Relaxed surfaces of SrS (Fm-3m)

Miller indices refer to the conventional cell with roughly a = 6.0 Å. A slab's termination, or an adsorbate's site, needn't be the most stable one. Unless it was free, the lattice is the bulk crystal's, which may come from another functional.

A (100) slab (7 S and 7 Sr atoms), relaxed in r2SCAN+rVV10 with the first 6 atoms held:
14
Lattice="4.2549 0 0 0 4.2549 0 0 0 33.452" pbc="T T F"
Sr 0 0 13.717
S 2.127 2.127 13.717
S 0 0 16.726
Sr 2.127 2.127 16.726
Sr 0 0 19.735
S 2.127 2.127 19.735
S 2.127 2.127 7.7
Sr 0 0 7.756
S 0 0 10.71
Sr 2.127 2.127 10.7
S 0 0 22.742
Sr 2.127 2.127 22.752
Sr 0 0 25.696
S 2.127 2.127 25.752
